Relaxed surfaces of Na2Pd3P (P4332)

Miller indices refer to the conventional cell with roughly a = 7.3 Å. A slab's termination, or an adsorbate's site, needn't be the most stable one. Unless it was free, the lattice is the bulk crystal's, which may come from another functional.

A (111) slab (16 Na, 8 P and 24 Pd atoms), relaxed in RPBE with the first 30 atoms held:
48
Lattice="10.5756 0 0 5.2878 9.1588 0 0 0 22.7366" pbc="T T F"
Na 0 0 6.086
Pd 3.108 0.872 6.298
Pd 8.266 2.256 6.298
Na 5.288 3.053 6.273
Na 12.679 3.917 6.294
Na 7.628 5.378 6.294
Pd 4.489 6.031 6.298
P 10.576 6.106 6.336
Na 11.419 9.022 6.294
Pd 10.22 4.384 7.869
Pd 12.245 6.659 7.869
Pd 9.262 7.275 7.869
P 2.644 0 8.321
Pd 8.522 0 8.321
Pd 1.027 1.778 8.321
P 9.254 2.29 8.321
P 3.966 6.869 8.321
Pd 6.315 7.38 8.321
Pd 3.966 1.949 8.803
Pd 6.905 2.46 8.803
Pd 4.993 4.75 8.803
Na 12.777 4.324 9.759
Na 7.932 5.09 9.759
Na 11.018 8.904 9.759
Na 0 0 10.481
P 5.288 3.053 10.479
Pd 9.985 3.053 10.479
Na 10.576 6.106 10.477
Pd 13.515 7.121 10.479
Pd 8.227 8.144 10.479
Na 7.908 0.997 11.252
Na 2.197 1.812 11.252
Na 5.758 6.35 11.252
Pd 4.97 1.338 12.159
Pd 6.932 3.635 12.159
Pd 3.962 4.186 12.159
P 9.268 3.765 12.64
P 13.257 6.144 12.64
P 9.202 8.409 12.64
Pd 11.583 4.444 12.67
Pd 8.633 6.064 12.67
Pd 11.511 7.809 12.67
Pd 10.283 1.654 13.02
Pd 14.578 8.079 13.02
Pd 6.866 8.585 13.02
Na 7.46 1.171 14.207
Na 2.572 2.113 14.207
Na 5.832 5.875 14.207

A (111) slab with H added as an adsorbate (1 H, 16 Na, 8 P and 24 Pd atoms), relaxed in RPBE with the first 30 atoms held:
49
Lattice="10.5756 0 0 5.2878 9.1588 0 0 0 22.7366" pbc="T T F"
Na 0 0 6.086
Pd 3.108 0.872 6.298
Pd 8.266 2.256 6.298
Na 5.288 3.053 6.273
Na 12.679 3.917 6.294
Na 7.628 5.378 6.294
Pd 4.489 6.031 6.298
P 10.576 6.106 6.336
Na 11.419 9.022 6.294
Pd 10.22 4.384 7.869
Pd 12.245 6.659 7.869
Pd 9.262 7.275 7.869
P 2.644 0 8.321
Pd 8.522 0 8.321
Pd 1.027 1.778 8.321
P 9.254 2.29 8.321
P 3.966 6.869 8.321
Pd 6.315 7.38 8.321
Pd 3.966 1.949 8.803
Pd 6.905 2.46 8.803
Pd 4.993 4.75 8.803
Na 12.777 4.324 9.759
Na 7.932 5.09 9.759
Na 11.018 8.904 9.759
Na 0 0 10.481
P 5.288 3.053 10.479
Pd 9.985 3.053 10.479
Na 10.576 6.106 10.477
Pd 13.515 7.121 10.479
Pd 8.227 8.144 10.479
Na 7.907 1 11.247
Na 2.201 1.811 11.247
Na 5.756 6.347 11.246
Pd 4.977 1.347 12.162
Pd 6.92 3.637 12.162
Pd 3.965 4.175 12.162
P 9.248 3.791 12.631
P 13.243 6.112 12.631
P 9.236 8.412 12.631
Pd 11.57 4.418 12.657
Pd 8.617 6.088 12.658
Pd 11.54 7.811 12.658
Pd 10.26 1.692 13.051
Pd 14.555 8.039 13.051
Pd 6.911 8.585 13.051
H 5.288 9.158 13.731
Na 7.393 1.196 14.193
Na 2.627 2.158 14.193
Na 5.844 5.805 14.195

A (111) slab with H added as an adsorbate (1 H, 16 Na, 8 P and 24 Pd atoms), relaxed in RPBE with the first 27 atoms held:
49
Lattice="10.5756 0 0 5.2878 9.1588 0 0 0 22.7366" pbc="T T F"
Na 7.46 1.178 6.049
Na 2.577 2.109 6.049
Na 5.826 5.872 6.049
Pd 10.288 1.654 7.226
Pd 14.575 8.083 7.226
Pd 6.864 8.581 7.226
P 9.269 3.767 7.598
Pd 11.586 4.438 7.574
Pd 8.626 6.065 7.574
P 13.254 6.143 7.598
Pd 11.515 7.815 7.574
P 9.204 8.407 7.598
Pd 4.974 1.335 8.085
Pd 6.932 3.64 8.085
Pd 3.957 4.183 8.085
Na 7.932 1.016 9.037
Na 2.202 1.782 9.037
Na 5.73 6.361 9.037
Na 0 0 9.756
P 5.288 3.053 9.757
Pd 9.985 3.053 9.757
Na 10.576 6.106 9.759
Pd 13.515 7.121 9.757
Pd 8.227 8.144 9.757
Na 12.777 4.324 10.477
Na 7.932 5.09 10.477
Na 11.018 8.904 10.477
Pd 5.01 4.744 11.376
Pd 3.954 2 11.473
Pd 6.848 2.434 11.481
P 2.576 0.051 11.799
P 9.223 2.236 11.792
P 14.544 6.893 11.862
Pd 6.309 7.42 11.938
Pd 11.545 1.788 12.032
Pd 13.791 9.143 11.974
Pd 12.217 6.664 12.335
Pd 10.171 4.364 12.374
Pd 9.221 7.31 12.364
Pd 3.057 0.758 13.885
Pd 8.43 2.282 13.893
Na 12.724 3.991 13.946
Pd 4.628 5.971 13.888
P 10.548 6.112 13.864
Na 11.404 9.047 13.888
Na 5.342 3.137 14.031
Na 7.582 5.544 14.164
Na 5.244 9.044 14.253
H 5.3 5.178 15.242

A (111) slab with OH added as an adsorbate (1 H, 16 Na, 1 O, 8 P and 24 Pd atoms), relaxed in RPBE with the first 27 atoms held:
50
Lattice="10.5756 0 0 5.2878 9.1588 0 0 0 22.7366" pbc="T T F"
Na 7.46 1.178 6.049
Na 2.577 2.109 6.049
Na 5.826 5.872 6.049
Pd 10.288 1.654 7.226
Pd 14.575 8.083 7.226
Pd 6.864 8.581 7.226
P 9.269 3.767 7.598
Pd 11.586 4.438 7.574
Pd 8.626 6.065 7.574
P 13.254 6.143 7.598
Pd 11.515 7.815 7.574
P 9.204 8.407 7.598
Pd 4.974 1.335 8.085
Pd 6.932 3.64 8.085
Pd 3.957 4.183 8.085
Na 7.932 1.016 9.037
Na 2.202 1.782 9.037
Na 5.73 6.361 9.037
Na 0 0 9.756
P 5.288 3.053 9.757
Pd 9.985 3.053 9.757
Na 10.576 6.106 9.759
Pd 13.515 7.121 9.757
Pd 8.227 8.144 9.757
Na 12.777 4.324 10.477
Na 7.932 5.09 10.477
Na 11.018 8.904 10.477
Pd 3.959 1.955 11.378
Pd 6.853 2.429 11.487
Pd 5.037 4.715 11.478
P 9.233 2.218 11.798
P 4.026 6.874 11.786
Pd 11.56 1.763 11.949
P 7.893 9.145 11.861
Pd 6.337 7.364 11.969
Pd 13.828 9.112 12.011
Pd 9.261 7.249 12.332
Pd 10.215 4.33 12.374
Pd 12.287 6.631 12.371
Pd 3.029 0.955 13.837
Pd 8.377 2.261 13.886
Na 7.614 5.335 13.867
P 10.583 6.091 13.864
Pd 4.371 6.181 13.888
Na 11.358 9.046 13.865
Na 5.15 3.108 14.067
Na 5.341 9.152 14.217
Na 12.516 3.839 14.313
O 3.433 2.438 15.416
H 3.428 2.05 16.302

A (111) slab with OH added as an adsorbate (1 H, 16 Na, 1 O, 8 P and 24 Pd atoms), relaxed in RPBE with the first 30 atoms held:
50
Lattice="10.5756 0 0 5.2878 9.1588 0 0 0 22.7366" pbc="T T F"
Na 0 0 6.086
Pd 3.108 0.872 6.298
Pd 8.266 2.256 6.298
Na 5.288 3.053 6.273
Na 12.679 3.917 6.294
Na 7.628 5.378 6.294
Pd 4.489 6.031 6.298
P 10.576 6.106 6.336
Na 11.419 9.022 6.294
Pd 10.22 4.384 7.869
Pd 12.245 6.659 7.869
Pd 9.262 7.275 7.869
P 2.644 0 8.321
Pd 8.522 0 8.321
Pd 1.027 1.778 8.321
P 9.254 2.29 8.321
P 3.966 6.869 8.321
Pd 6.315 7.38 8.321
Pd 3.966 1.949 8.803
Pd 6.905 2.46 8.803
Pd 4.993 4.75 8.803
Na 12.777 4.324 9.759
Na 7.932 5.09 9.759
Na 11.018 8.904 9.759
Na 0 0 10.481
P 5.288 3.053 10.479
Pd 9.985 3.053 10.479
Na 10.576 6.106 10.477
Pd 13.515 7.121 10.479
Pd 8.227 8.144 10.479
Na 7.909 0.971 11.409
Na 2.176 1.824 11.414
Na 5.78 6.362 11.411
Pd 4.962 1.305 12.072
Pd 6.966 3.642 12.071
Pd 3.939 4.209 12.073
P 9.285 3.774 12.632
P 13.239 6.152 12.63
P 9.204 8.389 12.631
Pd 11.598 4.44 12.681
Pd 8.623 6.053 12.681
Pd 11.508 7.823 12.682
Pd 10.284 1.679 13.056
Pd 14.552 8.067 13.056
Pd 6.889 8.567 13.056
Na 6.875 1.727 14.552
Na 3.378 2.362 14.558
Na 5.67 5.072 14.554
O 5.308 3.052 15.624
H 5.311 3.052 16.593

A (111) slab (16 Na, 8 P and 24 Pd atoms), relaxed in RPBE with the first 27 atoms held:
48
Lattice="10.5756 0 0 5.2878 9.1588 0 0 0 22.7366" pbc="T T F"
Na 7.46 1.178 6.049
Na 2.577 2.109 6.049
Na 5.826 5.872 6.049
Pd 10.288 1.654 7.226
Pd 14.575 8.083 7.226
Pd 6.864 8.581 7.226
P 9.269 3.767 7.598
Pd 11.586 4.438 7.574
Pd 8.626 6.065 7.574
P 13.254 6.143 7.598
Pd 11.515 7.815 7.574
P 9.204 8.407 7.598
Pd 4.974 1.335 8.085
Pd 6.932 3.64 8.085
Pd 3.957 4.183 8.085
Na 7.932 1.016 9.037
Na 2.202 1.782 9.037
Na 5.73 6.361 9.037
Na 0 0 9.756
P 5.288 3.053 9.757
Pd 9.985 3.053 9.757
Na 10.576 6.106 9.759
Pd 13.515 7.121 9.757
Pd 8.227 8.144 9.757
Na 12.777 4.324 10.477
Na 7.932 5.09 10.477
Na 11.018 8.904 10.477
Pd 3.964 2.005 11.463
Pd 6.859 2.43 11.463
Pd 5.041 4.726 11.464
P 2.605 0.047 11.808
P 9.237 2.234 11.81
P 4.026 6.885 11.807
Pd 11.563 1.774 11.984
Pd 6.332 7.42 11.982
Pd 13.834 9.128 11.985
Pd 10.194 4.361 12.357
Pd 12.281 6.65 12.356
Pd 9.254 7.312 12.358
Pd 3.093 0.793 13.884
Pd 8.339 2.279 13.884
Na 12.667 3.904 13.931
Na 7.622 5.401 13.93
Pd 4.434 6.09 13.883
P 10.576 6.109 13.857
Na 11.443 9.02 13.929
Na 5.29 3.055 14.002
Na 0.003 0.004 14.238

A (110) slab with H added as an adsorbate (1 H, 16 Na, 8 P and 24 Pd atoms), relaxed in RPBE with the first 31 atoms held:
49
Lattice="7.4781 0 0 0 10.5756 0 0 0 24.8052" pbc="T T F"
Na 4.757 4.716 6.198
Na 0.852 8.503 6.198
Na 2.026 2.764 6.616
Pd 1.714 5.742 6.6
Pd 3.894 7.478 6.6
Na 3.582 10.455 6.616
P 6.543 1.322 7.277
Pd 7.039 3.622 7.602
Pd 6.047 9.597 7.602
Pd 6.543 6.61 7.757
Pd 0.972 0.581 8.434
Pd 4.636 2.063 8.434
P 0.858 5.308 8.64
P 4.751 7.911 8.64
Pd 2.804 6.61 9.225
Pd 2.35 3.665 9.512
Pd 3.258 9.554 9.512
Na 5.171 4.839 9.614
Na 0.438 8.381 9.614
P 2.804 1.322 9.744
Na 5.936 0.001 10.322
Na 7.151 2.643 10.322
Pd 0.487 5.579 10.931
Pd 5.121 7.64 10.931
Pd 1.382 0.292 11.374
Pd 4.226 2.352 11.374
Na 3.412 5.289 11.984
Na 2.197 7.931 11.984
P 6.543 6.61 12.562
Na 1.432 3.093 12.692
Na 4.177 10.127 12.692
Pd 6.102 4.272 12.809
Pd 6.985 8.947 12.805
Pd 6.544 1.322 13.018
P 1.004 0.016 13.667
P 4.605 2.625 13.667
Pd 0.892 5.864 13.877
Pd 4.717 7.356 13.876
Pd 2.804 1.322 14.519
Pd 3.281 4.304 14.711
Pd 2.331 8.914 14.712
P 2.805 6.609 15.008
Pd 0.111 0.473 15.705
Pd 5.504 2.18 15.703
Na 5.778 5.14 15.688
Na 7.307 8.09 15.683
Na 1.076 3.112 16.254
Na 4.529 10.12 16.263
H 6.544 1.324 16.961

A (110) slab with H added as an adsorbate (1 H, 16 Na, 8 P and 24 Pd atoms), relaxed in RPBE with the first 31 atoms held:
49
Lattice="7.4781 0 0 0 10.5756 0 0 0 24.8052" pbc="T T F"
Na 4.757 4.716 6.198
Na 0.852 8.503 6.198
Na 2.026 2.764 6.616
Pd 1.714 5.742 6.6
Pd 3.894 7.478 6.6
Na 3.582 10.455 6.616
P 6.543 1.322 7.277
Pd 7.039 3.622 7.602
Pd 6.047 9.597 7.602
Pd 6.543 6.61 7.757
Pd 0.972 0.581 8.434
Pd 4.636 2.063 8.434
P 0.858 5.308 8.64
P 4.751 7.911 8.64
Pd 2.804 6.61 9.225
Pd 2.35 3.665 9.512
Pd 3.258 9.554 9.512
Na 5.171 4.839 9.614
Na 0.438 8.381 9.614
P 2.804 1.322 9.744
Na 5.936 0.001 10.322
Na 7.151 2.643 10.322
Pd 0.487 5.579 10.931
Pd 5.121 7.64 10.931
Pd 1.382 0.292 11.374
Pd 4.226 2.352 11.374
Na 3.412 5.289 11.984
Na 2.197 7.931 11.984
P 6.543 6.61 12.562
Na 1.432 3.093 12.692
Na 4.177 10.127 12.692
Pd 6.096 4.27 12.788
Pd 6.99 8.95 12.789
Pd 6.543 1.322 13.092
P 0.987 0.029 13.662
P 4.621 2.617 13.662
Pd 0.88 5.913 13.96
Pd 4.728 7.306 13.961
Pd 2.805 1.322 14.523
Pd 3.315 4.315 14.647
Pd 2.293 8.905 14.645
P 2.804 6.61 15.197
Pd 0.165 0.469 15.723
Pd 5.443 2.172 15.723
Na 5.813 5.114 15.698
Na 7.276 8.102 15.701
Na 1.045 3.225 16.08
Na 4.565 9.991 16.08
H 2.802 6.612 16.641

A (110) slab with OH added as an adsorbate (1 H, 16 Na, 1 O, 8 P and 24 Pd atoms), relaxed in RPBE with the first 31 atoms held:
50
Lattice="7.4781 0 0 0 10.5756 0 0 0 24.8052" pbc="T T F"
Na 4.757 4.716 6.198
Na 0.852 8.503 6.198
Na 2.026 2.764 6.616
Pd 1.714 5.742 6.6
Pd 3.894 7.478 6.6
Na 3.582 10.455 6.616
P 6.543 1.322 7.277
Pd 7.039 3.622 7.602
Pd 6.047 9.597 7.602
Pd 6.543 6.61 7.757
Pd 0.972 0.581 8.434
Pd 4.636 2.063 8.434
P 0.858 5.308 8.64
P 4.751 7.911 8.64
Pd 2.804 6.61 9.225
Pd 2.35 3.665 9.512
Pd 3.258 9.554 9.512
Na 5.171 4.839 9.614
Na 0.438 8.381 9.614
P 2.804 1.322 9.744
Na 5.936 0.001 10.322
Na 7.151 2.643 10.322
Pd 0.487 5.579 10.931
Pd 5.121 7.64 10.931
Pd 1.382 0.292 11.374
Pd 4.226 2.352 11.374
Na 3.412 5.289 11.984
Na 2.197 7.931 11.984
P 6.543 6.61 12.562
Na 1.432 3.093 12.692
Na 4.177 10.127 12.692
Pd 6.997 8.941 12.847
Pd 6.078 4.284 12.868
Pd 6.526 1.344 13.101
P 0.994 0.051 13.666
P 4.581 2.619 13.687
Pd 0.924 5.876 13.786
Pd 4.675 7.303 13.808
Pd 2.784 1.32 14.591
Pd 2.248 8.919 14.69
Pd 3.382 4.344 14.753
P 2.762 6.624 14.976
Pd 0.152 0.49 15.698
Pd 5.328 2.098 15.742
Na 0.579 3.454 15.669
Na 7.347 7.827 15.919
Na 4.675 9.595 16.341
Na 4.697 5.934 16.975
O 5.729 7.837 17.506
H 6.027 8.05 18.402

A (110) slab with OH added as an adsorbate (1 H, 16 Na, 1 O, 8 P and 24 Pd atoms), relaxed in RPBE with the first 31 atoms held:
50
Lattice="7.4781 0 0 0 10.5756 0 0 0 24.8052" pbc="T T F"
Na 4.757 4.716 6.198
Na 0.852 8.503 6.198
Na 2.026 2.764 6.616
Pd 1.714 5.742 6.6
Pd 3.894 7.478 6.6
Na 3.582 10.455 6.616
P 6.543 1.322 7.277
Pd 7.039 3.622 7.602
Pd 6.047 9.597 7.602
Pd 6.543 6.61 7.757
Pd 0.972 0.581 8.434
Pd 4.636 2.063 8.434
P 0.858 5.308 8.64
P 4.751 7.911 8.64
Pd 2.804 6.61 9.225
Pd 2.35 3.665 9.512
Pd 3.258 9.554 9.512
Na 5.171 4.839 9.614
Na 0.438 8.381 9.614
P 2.804 1.322 9.744
Na 5.936 0.001 10.322
Na 7.151 2.643 10.322
Pd 0.487 5.579 10.931
Pd 5.121 7.64 10.931
Pd 1.382 0.292 11.374
Pd 4.226 2.352 11.374
Na 3.412 5.289 11.984
Na 2.197 7.931 11.984
P 6.543 6.61 12.562
Na 1.432 3.093 12.692
Na 4.177 10.127 12.692
Pd 6.105 4.267 12.828
Pd 6.967 8.916 12.877
Pd 6.581 1.301 13.075
P 1.023 10.528 13.647
P 4.676 2.605 13.729
Pd 4.615 7.306 13.764
Pd 0.901 5.892 13.864
Pd 2.768 1.31 14.469
Pd 3.3 4.273 14.725
Pd 2.217 8.84 14.794
P 2.8 6.571 15.039
Na 0.657 3.24 15.644
Pd 0.221 0.397 15.686
Pd 5.273 1.787 15.748
Na 5.762 5.441 15.66
Na 5.221 9.347 15.85
Na 2.819 0.445 17.28
O 5.021 0.371 17.557
H 5.632 0.587 18.275

A (110) slab (16 Na, 8 P and 24 Pd atoms), relaxed in RPBE with the first 31 atoms held:
48
Lattice="7.4781 0 0 0 10.5756 0 0 0 24.8052" pbc="T T F"
Na 4.757 4.716 6.198
Na 0.852 8.503 6.198
Na 2.026 2.764 6.616
Pd 1.714 5.742 6.6
Pd 3.894 7.478 6.6
Na 3.582 10.455 6.616
P 6.543 1.322 7.277
Pd 7.039 3.622 7.602
Pd 6.047 9.597 7.602
Pd 6.543 6.61 7.757
Pd 0.972 0.581 8.434
Pd 4.636 2.063 8.434
P 0.858 5.308 8.64
P 4.751 7.911 8.64
Pd 2.804 6.61 9.225
Pd 2.35 3.665 9.512
Pd 3.258 9.554 9.512
Na 5.171 4.839 9.614
Na 0.438 8.381 9.614
P 2.804 1.322 9.744
Na 5.936 0.001 10.322
Na 7.151 2.643 10.322
Pd 0.487 5.579 10.931
Pd 5.121 7.64 10.931
Pd 1.382 0.292 11.374
Pd 4.226 2.352 11.374
Na 3.412 5.289 11.984
Na 2.197 7.931 11.984
P 6.543 6.61 12.562
Na 1.432 3.093 12.692
Na 4.177 10.127 12.692
Pd 6.09 4.268 12.804
Pd 6.998 8.953 12.797
Pd 6.544 1.321 13.086
P 1.011 0.021 13.668
P 4.599 2.62 13.666
Pd 0.894 5.868 13.88
Pd 4.714 7.351 13.876
Pd 2.805 1.324 14.55
Pd 3.307 4.314 14.701
Pd 2.312 8.911 14.704
P 2.804 6.611 15.024
Pd 0.16 0.46 15.711
Pd 5.461 2.203 15.709
Na 5.769 5.172 15.697
Na 7.32 8.061 15.688
Na 1.022 3.218 16.108
Na 4.595 10.02 16.106
